Relaxed point defects in Cd2SnSiP4 (I-4)

Each is one defect in a periodic cell, named by the atoms that it adds and removes. Nearby atoms may have rearranged, and its site needn't be the most stable one. Unless it was free, the lattice is the bulk crystal's, which may come from another functional.

One Cd vacancy (Cd15P32Si8Sn8, net moment 1.7 μB), relaxed in r2SCAN:
63
Lattice="-11.6201 0 0 0 -11.6201 0 17.4302 17.4302 11.0539" pbc="T T T"
Sn -8.759 -8.746 0.071
Sn -2.861 -8.685 0.071
Cd -0.032 -5.873 0.074
Cd 0.032 0.063 0.074
P -7.409 -7.136 1.468
P -4.199 -4.492 1.473
P 1.61 -4.475 1.468
P -7.421 -1.318 1.473
P -1.61 -1.335 1.468
P -4.211 1.326 1.468
P -1.54 -7.214 1.649
P 1.54 1.403 1.649
Si -2.896 -5.818 2.772
Si 2.897 -5.819 2.755
Cd -5.81 -2.905 2.763
Cd 0 -2.905 2.762
Si -2.897 0.009 2.755
Si 2.896 0.008 2.772
Cd -5.81 2.905 2.765
P -1.502 1.365 3.878
P 1.502 4.446 3.878
P -1.579 -4.504 4.059
P 4.223 -4.516 4.054
P -4.223 -1.294 4.054
P 1.579 -1.306 4.059
P 4.24 1.295 4.059
P -4.24 4.515 4.059
Sn -0.03 0.044 5.456
Sn 5.816 0.005 5.534
Cd -2.842 2.873 5.453
Cd 2.842 2.937 5.453
Sn 0.03 5.766 5.456
Sn 5.804 5.806 5.534
Cd 2.898 8.714 5.547
Cd 8.722 8.716 5.547
P 1.292 1.576 6.976
P 7.135 1.588 6.993
P 4.485 4.222 6.993
P 10.329 4.234 6.976
P 1.286 7.36 6.999
P 7.1 7.384 7.012
P 4.52 10.046 7.012
P 10.335 10.07 6.999
Si 5.81 2.905 8.29
Si 11.62 2.905 8.27
Cd 2.911 5.82 8.305
Cd 8.725 5.804 8.276
Si 5.81 8.715 8.311
Si 11.62 8.715 8.29
Cd 2.895 11.626 8.276
Cd 8.709 11.61 8.305
P 7.127 4.23 9.588
P 12.951 4.195 9.569
P 4.481 7.424 9.605
P 10.265 7.429 9.582
P 7.139 10.007 9.605
P 12.975 10.001 9.582
P 4.493 13.2 9.588
P 10.289 13.235 9.569
Cd 11.619 5.817 11.034
Cd 11.621 11.613 11.034
Sn 8.711 14.531 11.047
Sn 14.53 14.519 11.047
